Relaxed structures: Bi(0001) on ZnO(10−10) (wurtzite structure)

The metal film is strained to fit the substrate, and the learned potential PET-MAD placed it. DFT then relaxed the substrate's upper half and the film's two nearest planes, with the rest of the film rigid.

The substrate's slab alone (48 O and 48 Zn atoms), relaxed in r2SCAN+rVV10:
96
Lattice="6.4503 5.1955 0 -12.9007 10.391 0 0 0 29.5586" pbc="T T F"
O 0 1.986 5.5
O -6.45 7.181 5.5
O -3.225 7.181 5.5
O 0 7.181 5.5
O 3.226 7.181 5.5
O -9.675 12.377 5.5
O -6.45 12.377 5.5
O -3.225 12.377 5.5
Zn -0.003 0.167 5.771
Zn -6.453 5.362 5.771
Zn -3.228 5.362 5.771
Zn -0.003 5.362 5.771
Zn 3.222 5.362 5.771
Zn -9.678 10.557 5.771
Zn -6.453 10.557 5.771
Zn -3.228 10.558 5.771
Zn -1.612 2.583 6.318
Zn 1.614 2.583 6.318
Zn -8.062 7.779 6.318
Zn -4.837 7.779 6.318
Zn -1.612 7.779 6.318
Zn 1.614 7.779 6.318
Zn -8.062 12.974 6.318
Zn -4.837 12.974 6.318
O -4.84 4.55 6.381
O -1.615 4.55 6.381
O 1.61 4.55 6.381
O 4.835 4.55 6.381
O -11.291 9.746 6.381
O -8.066 9.746 6.381
O -4.84 9.746 6.381
O -1.615 9.746 6.381
O -1.613 1.973 8.28
O 1.613 1.973 8.28
Zn -4.838 5.197 8.28
Zn -1.613 5.197 8.28
Zn 1.613 5.197 8.28
Zn 4.838 5.197 8.28
O -8.063 7.169 8.28
O -4.838 7.169 8.28
O -1.613 7.169 8.28
O 1.613 7.169 8.28
Zn -11.288 10.393 8.28
Zn -8.063 10.393 8.28
Zn -4.838 10.393 8.28
Zn -1.613 10.393 8.28
O -8.063 12.364 8.28
O -4.838 12.364 8.28
Zn -3.226 2.618 9.129
Zn -0.001 2.618 9.129
Zn 3.224 2.618 9.129
Zn -9.677 7.813 9.129
Zn -6.452 7.813 9.129
Zn -3.226 7.813 9.129
Zn -0.001 7.813 9.129
Zn -6.452 13.009 9.129
O -3.226 4.583 9.18
O -0.001 4.583 9.18
O 3.225 4.583 9.18
O -9.676 9.778 9.18
O -6.451 9.779 9.18
O -3.226 9.778 9.18
O -0.001 9.779 9.18
O -6.451 14.974 9.18
O 0 1.987 11.044
O -6.45 7.182 11.044
O -3.225 7.182 11.044
O 0 7.182 11.044
O 3.225 7.182 11.044
O -9.675 12.378 11.044
O -6.45 12.378 11.044
O -3.225 12.378 11.044
Zn -0.001 0.02 11.136
Zn -6.451 5.216 11.136
Zn -3.226 5.216 11.136
Zn -0.001 5.216 11.136
Zn 3.225 5.216 11.136
Zn -9.676 10.411 11.136
Zn -6.451 10.411 11.136
Zn -3.226 10.411 11.136
Zn -1.613 2.797 11.658
Zn 1.613 2.797 11.658
Zn -8.063 7.993 11.658
Zn -4.838 7.993 11.658
Zn -1.613 7.993 11.658
Zn 1.613 7.993 11.658
Zn -8.063 13.188 11.658
Zn -4.838 13.188 11.658
O -4.838 4.617 11.955
O -1.613 4.617 11.955
O 1.612 4.617 11.955
O 4.837 4.617 11.955
O -11.289 9.812 11.955
O -8.064 9.812 11.955
O -4.838 9.812 11.955
O -1.613 9.812 11.955

The strained film alone (42 Bi atoms), relaxed in r2SCAN+rVV10:
42
Lattice="6.4503 5.1955 0 -12.9007 10.391 0 0 0 29.5586" pbc="T T F"
Bi 0.151 3.903 14.417
Bi 4.759 4.645 14.416
Bi -7.221 6.872 14.416
Bi -2.613 7.614 14.416
Bi 1.994 8.356 14.417
Bi -9.985 10.583 14.416
Bi -5.378 11.325 14.416
Bi -1.971 2.161 15.952
Bi 2.636 2.903 15.952
Bi -4.736 5.872 15.952
Bi -0.128 6.614 15.952
Bi -7.5 9.583 15.952
Bi -2.893 10.325 15.952
Bi -5.657 14.036 15.952
Bi 0.598 1.163 18.303
Bi -2.167 4.874 18.303
Bi 2.44 5.616 18.303
Bi -9.539 7.843 18.303
Bi -4.931 8.585 18.303
Bi -0.324 9.327 18.303
Bi -7.696 12.296 18.303
Bi 0.29 3.884 19.916
Bi 4.898 4.627 19.916
Bi -7.082 6.853 19.916
Bi -2.474 7.595 19.916
Bi 2.133 8.338 19.916
Bi -9.846 10.564 19.916
Bi -5.239 11.306 19.916
Bi -1.86 2.153 22.314
Bi 2.748 2.895 22.314
Bi -4.624 5.864 22.314
Bi -0.017 6.606 22.314
Bi -7.389 9.575 22.314
Bi -2.781 10.317 22.314
Bi -5.546 14.028 22.314
Bi 0.598 1.163 23.927
Bi -2.167 4.874 23.927
Bi 2.44 5.616 23.927
Bi -9.539 7.843 23.927
Bi -4.931 8.585 23.927
Bi -0.324 9.327 23.927
Bi -7.696 12.296 23.927
